Relaxed structures: I4/mmm TiAl3(101) on Imma BaAg2(011)

5 cells of TiAl3(101) on 3 of BaAg2(011), with [1-1-1] along [100]; the film is strained by −0.9% and −3.0% in the plane and +0.9% along its normal. The learned potential PET-MAD placed the film on the substrate, for up to three pairs of terminations. DFT then relaxed up to 6 Å on each side of the interface, with the rest of the substrate held and the rest of the film rigid, and the same atoms of each slab alone.

The interface (24 Ag, 60 Al, 12 Ba and 20 Ti atoms), relaxed in r2SCAN+rVV10:
116
Lattice="4.9495 0 0 -2.4748 17.3439 0 0 0 38.4" pbc="T T F"
Ba 0.002 2.184 6.985
Ba 2.477 7.965 6.985
Ba 0.002 13.746 6.985
Ag 0.004 5.672 7.42
Ag 2.479 11.453 7.42
Ag 0.004 17.235 7.42
Ag 2.479 4.563 8.037
Ag 0.004 10.345 8.037
Ag 2.479 16.126 8.037
Ag 2.478 2.035 9.344
Ag 0.003 7.817 9.344
Ag 2.478 13.598 9.344
Ag 0.003 0.983 10.324
Ag 2.478 6.764 10.324
Ag 0.003 12.546 10.324
Ba -0.002 4.423 10.443
Ba 2.472 10.204 10.443
Ba -0.002 15.985 10.443
Ag -0.031 10.955 12.623
Ag 2.536 5.206 12.707
Ag 2.428 16.75 12.658
Ba 2.42 13.377 12.936
Ba 2.482 1.806 13.146
Ba 0.029 7.589 13.27
Ag 0.096 4.167 13.762
Ag 2.429 9.988 13.792
Ag -0.131 15.633 13.876
Ba -0.11 10.968 15.912
Ba 2.212 16.711 15.937
Ag 0.315 2.703 16.066
Ba 2.815 4.94 16.126
Ag 2.464 8.346 16.059
Ag 2.159 13.316 16.368
Ag -0.291 14.386 16.475
Ag -0.048 8.027 17.473
Ag 2.015 1.196 17.564
Al 4.085 2.395 18.416
Al 2.042 9.426 18.423
Al 0.44 5.726 18.47
Al -1.484 12.726 18.501
Al -0.072 16.171 18.467
Ti 0.965 13.764 19.207
Ti 1.478 3.392 19.297
Ti 2.909 6.871 19.265
Ti -0.494 10.325 19.36
Ti 2.423 17.247 19.358
Al 2.477 0.93 20.215
Al 3.915 4.397 20.161
Al 0.488 7.863 20.186
Al 1.969 11.346 20.197
Al -1.514 14.792 20.186
Al 1.479 5.414 21.046
Al 2.966 8.877 21.044
Al 0.977 15.787 21.042
Al 0.02 1.957 21.056
Al -0.458 12.364 21.068
Al 3.976 6.426 21.941
Al 2.504 2.962 21.95
Al 0.527 9.892 21.952
Al 2.011 13.363 21.965
Al -1.465 16.823 21.951
Ti 3.518 0.493 22.818
Ti 0.048 3.97 22.83
Ti 1.527 7.431 22.825
Ti 3.027 10.906 22.824
Ti -0.454 14.371 22.84
Al 1.057 1.511 23.704
Al 2.54 4.98 23.706
Al -0.928 8.443 23.706
Al 0.564 11.917 23.709
Al 2.042 15.383 23.712
Al 3.544 2.526 24.594
Al 0.079 5.995 24.594
Al 1.564 9.464 24.594
Al 3.049 12.932 24.594
Al -0.416 16.401 24.594
Al 4.551 0.068 25.474
Al 1.086 3.537 25.474
Al 2.571 7.006 25.474
Al -0.894 10.475 25.474
Al 0.591 13.944 25.474
Ti 2.098 1.083 26.349
Ti 3.582 4.552 26.349
Ti 0.118 8.021 26.349
Ti 1.603 11.49 26.349
Ti -1.862 14.958 26.349
Al 4.586 2.099 27.218
Al 1.122 5.567 27.218
Al 2.607 9.036 27.218
Al -0.858 12.505 27.218
Al 0.627 15.974 27.218
Al 2.124 3.112 28.093
Al 3.608 6.581 28.093
Al 0.144 10.05 28.093
Al 1.629 13.518 28.093
Al -1.836 16.987 28.093
Al 3.122 0.661 28.952
Al -0.343 4.13 28.952
Al 1.142 7.599 28.952
Al 2.627 11.068 28.952
Al -0.838 14.537 28.952
Ti 0.67 1.671 29.858
Ti 2.155 5.14 29.858
Ti 3.64 8.609 29.858
Ti 0.176 12.078 29.858
Ti 1.66 15.547 29.858
Al 3.078 2.73 30.728
Al -0.387 6.199 30.728
Al 1.098 9.668 30.728
Al 2.583 13.137 30.728
Al -0.882 16.605 30.728
Al 3.886 0.346 31.48
Al 0.422 3.814 31.48
Al 1.906 7.283 31.48
Al 3.391 10.752 31.48
Al -0.073 14.221 31.48

The strained slab of I4/mmm TiAl3(101) alone (60 Al and 20 Ti atoms), relaxed in r2SCAN+rVV10:
80
Lattice="4.9495 0 0 -2.4748 17.3439 0 0 0 26.88" pbc="T T F"
Al 3.934 2.378 6.912
Al 0.469 5.847 6.912
Al 1.954 9.316 6.912
Al -1.511 12.784 6.912
Al -0.026 16.254 6.912
Ti 1.426 3.394 7.678
Ti 2.911 6.863 7.678
Ti -0.554 10.332 7.678
Ti 0.931 13.801 7.678
Ti 2.416 17.269 7.678
Al 2.454 0.941 8.597
Al 3.939 4.409 8.597
Al 0.474 7.878 8.597
Al 1.959 11.347 8.597
Al -1.506 14.816 8.597
Al 0.003 1.949 9.483
Al 1.488 5.418 9.483
Al 2.973 8.887 9.483
Al -0.492 12.355 9.483
Al 0.993 15.824 9.483
Al 2.491 2.966 10.387
Al 3.976 6.434 10.386
Al 0.511 9.903 10.386
Al 1.996 13.372 10.386
Al -1.468 16.841 10.386
Ti 3.499 0.508 11.27
Ti 0.034 3.977 11.27
Ti 1.52 7.445 11.27
Ti 3.004 10.914 11.27
Ti -0.46 14.383 11.27
Al 1.041 1.519 12.145
Al 2.526 4.988 12.145
Al -0.939 8.457 12.145
Al 0.546 11.925 12.145
Al 2.031 15.394 12.145
Al 3.53 2.538 13.035
Al 0.065 6.007 13.035
Al 1.55 9.476 13.035
Al 3.035 12.944 13.035
Al -0.43 16.413 13.035
Al 4.537 0.08 13.916
Al 1.072 3.549 13.916
Al 2.557 7.018 13.916
Al -0.908 10.487 13.916
Al 0.577 13.956 13.916
Ti 2.084 1.095 14.791
Ti 3.568 4.564 14.791
Ti 0.104 8.033 14.791
Ti 1.589 11.502 14.791
Ti -1.876 14.97 14.791
Al 4.572 2.111 15.66
Al 1.108 5.579 15.66
Al 2.593 9.048 15.66
Al -0.872 12.517 15.66
Al 0.613 15.986 15.66
Al 2.11 3.124 16.534
Al 3.595 6.593 16.534
Al 0.13 10.062 16.534
Al 1.615 13.53 16.534
Al -1.85 16.999 16.534
Al 3.108 0.673 17.394
Al -0.357 4.142 17.394
Al 1.128 7.611 17.394
Al 2.613 11.08 17.394
Al -0.852 14.549 17.394
Ti 0.656 1.683 18.299
Ti 2.141 5.152 18.299
Ti 3.626 8.621 18.299
Ti 0.162 12.09 18.299
Ti 1.646 15.559 18.299
Al 3.064 2.742 19.169
Al -0.401 6.211 19.169
Al 1.084 9.68 19.169
Al 2.569 13.149 19.169
Al -0.896 16.617 19.169
Al 3.872 0.358 19.922
Al 0.408 3.826 19.922
Al 1.893 7.295 19.922
Al 3.377 10.764 19.922
Al -0.087 14.233 19.922

The interface (24 Ag, 60 Al, 12 Ba and 20 Ti atoms), relaxed in r2SCAN+rVV10:
116
Lattice="4.9495 0 0 -2.4748 17.3439 0 0 0 38.4" pbc="T T F"
Ba 0.002 2.184 6.95
Ba 2.477 7.965 6.95
Ba 0.002 13.746 6.95
Ag 0.004 5.672 7.385
Ag 2.479 11.453 7.385
Ag 0.004 17.235 7.385
Ag 2.479 4.563 8.002
Ag 0.004 10.345 8.002
Ag 2.479 16.126 8.002
Ag 2.478 2.035 9.309
Ag 0.003 7.817 9.309
Ag 2.478 13.598 9.309
Ag 0.003 0.983 10.289
Ag 2.478 6.764 10.289
Ag 0.003 12.546 10.289
Ba -0.002 4.423 10.408
Ba 2.472 10.204 10.408
Ba -0.002 15.985 10.408
Ag -0.065 10.988 12.632
Ag 2.437 16.806 12.632
Ag 2.542 5.185 12.694
Ba 2.366 13.389 12.996
Ba 0.052 7.563 13.1
Ba 2.527 1.824 13.175
Ag -0.077 15.809 13.632
Ag 2.369 10.007 13.701
Ag 0.092 4.104 13.879
Ag -0.271 14.018 15.686
Ag 2.764 8.215 15.759
Ba -0.267 10.82 15.998
Ba 2.287 16.297 15.979
Ba 2.608 4.991 16.116
Ag 0.672 2.394 16.215
Ag 2.15 12.985 16.706
Ag 0.438 7.948 17.198
Ag 3.256 1.675 17.331
Al 3.056 7.541 18.335
Al 0.177 14.374 18.303
Al 1.12 0.7 18.407
Al -0.177 3.903 18.396
Al 2.003 10.962 18.449
Al 2.055 2.97 19.344
Al 0.503 6.342 19.27
Al -0.839 9.784 19.312
Al 2.539 13.394 19.289
Al 0.982 16.8 19.251
Ti 2.99 5.357 20.109
Ti 1.514 8.827 20.132
Ti 0.024 12.257 20.094
Ti -1.49 15.793 20.066
Ti 4.441 1.886 20.182
Al 1.985 0.875 21.019
Al 0.511 4.341 21.028
Al -0.965 7.792 21.011
Al 2.523 11.286 21.03
Al 1.002 14.75 20.977
Al 3.017 3.343 21.914
Al 1.54 6.794 21.886
Al 0.068 10.26 21.898
Al -1.419 13.753 21.879
Al 2.019 17.191 21.885
Al 0.552 2.309 22.79
Al 4.018 5.786 22.792
Al 2.546 9.245 22.782
Al 1.05 12.728 22.764
Al -0.439 16.184 22.779
Ti -1.402 11.713 23.646
Ti 3.05 1.299 23.652
Ti 1.563 4.777 23.66
Ti 0.088 8.237 23.659
Ti 2.059 15.177 23.655
Al 0.595 0.288 24.541
Al 4.06 3.757 24.541
Al 2.575 7.226 24.541
Al 1.09 10.694 24.541
Al -0.395 14.163 24.541
Al 1.611 2.749 25.427
Al 0.126 6.218 25.427
Al -1.359 9.687 25.427
Al 2.106 13.156 25.427
Al 0.621 16.624 25.427
Al 4.103 1.738 26.308
Al 2.618 5.207 26.308
Al 1.133 8.676 26.308
Al -0.352 12.144 26.308
Al -1.837 15.613 26.308
Ti 1.643 0.721 27.163
Ti 0.158 4.19 27.163
Ti 3.623 7.658 27.163
Ti 2.138 11.127 27.163
Ti 0.653 14.596 27.163
Al 2.65 3.174 28.052
Al 1.165 6.643 28.052
Al -0.32 10.111 28.052
Al -1.804 13.58 28.052
Al 1.66 17.049 28.052
Al 0.199 2.166 28.919
Al 3.663 5.635 28.919
Al 2.179 9.104 28.919
Al 0.694 12.573 28.919
Al -0.791 16.042 28.919
Al 2.697 1.156 29.838
Al 1.212 4.624 29.838
Al -0.272 8.093 29.838
Al 3.192 11.562 29.838
Al 1.707 15.031 29.838
Ti 0.235 0.137 30.692
Ti 3.7 3.605 30.692
Ti 2.215 7.074 30.692
Ti 0.73 10.543 30.692
Ti -0.755 14.012 30.692
Al 1.175 2.571 31.513
Al -0.309 6.039 31.513
Al 3.155 9.508 31.513
Al 1.67 12.977 31.513
Al 0.186 16.446 31.513

The strained slab of I4/mmm TiAl3(101) alone (60 Al and 20 Ti atoms), relaxed in r2SCAN+rVV10:
80
Lattice="4.9495 0 0 -2.4748 17.3439 0 0 0 26.88" pbc="T T F"
Al 1.286 0.567 6.922
Al -0.199 4.035 6.922
Al 3.266 7.504 6.922
Al 1.781 10.973 6.922
Al 0.296 14.442 6.922
Al 2.062 2.932 7.652
Al 0.577 6.401 7.652
Al -0.908 9.87 7.652
Al 2.557 13.338 7.652
Al 1.072 16.807 7.652
Ti 4.47 1.884 8.515
Ti 2.986 5.353 8.515
Ti 1.501 8.822 8.515
Ti 0.016 12.291 8.515
Ti -1.469 15.759 8.515
Al 2.025 0.877 9.45
Al 0.54 4.346 9.45
Al -0.945 7.814 9.45
Al 2.519 11.283 9.45
Al 1.035 14.752 9.45
Al 3.036 3.332 10.304
Al 1.551 6.801 10.304
Al 0.066 10.27 10.304
Al -1.419 13.739 10.304
Al 2.046 17.207 10.304
Al 0.555 2.31 11.195
Al 4.02 5.779 11.195
Al 2.535 9.248 11.195
Al 1.051 12.716 11.195
Al -0.434 16.185 11.195
Ti 3.051 1.299 12.066
Ti 1.566 4.768 12.066
Ti 0.082 8.237 12.066
Ti -1.403 11.706 12.066
Ti 2.061 15.174 12.066
Al 0.592 0.282 12.952
Al 4.056 3.751 12.952
Al 2.572 7.22 12.952
Al 1.087 10.688 12.952
Al -0.398 14.157 12.952
Al 1.608 2.743 13.839
Al 0.123 6.212 13.839
Al -1.362 9.681 13.839
Al 2.103 13.15 13.839
Al 0.618 16.618 13.839
Al 4.099 1.732 14.719
Al 2.615 5.201 14.719
Al 1.13 8.67 14.719
Al -0.355 12.138 14.719
Al -1.84 15.607 14.719
Ti 1.64 0.715 15.574
Ti 0.155 4.184 15.574
Ti 3.62 7.652 15.574
Ti 2.135 11.121 15.574
Ti 0.65 14.59 15.574
Al 2.647 3.168 16.463
Al 1.162 6.637 16.463
Al -0.323 10.105 16.463
Al -1.808 13.574 16.463
Al 1.657 17.043 16.463
Al 0.196 2.16 17.331
Al 3.66 5.629 17.331
Al 2.175 9.098 17.331
Al 0.691 12.567 17.331
Al -0.794 16.036 17.331
Al 2.694 1.15 18.25
Al 1.209 4.618 18.25
Al -0.276 8.087 18.25
Al 3.189 11.556 18.25
Al 1.704 15.025 18.25
Ti 0.232 0.131 19.104
Ti 3.696 3.599 19.104
Ti 2.212 7.068 19.104
Ti 0.727 10.537 19.104
Ti -0.758 14.006 19.104
Al 1.172 2.565 19.925
Al -0.312 6.033 19.925
Al 3.152 9.502 19.925
Al 1.667 12.971 19.925
Al 0.183 16.44 19.925
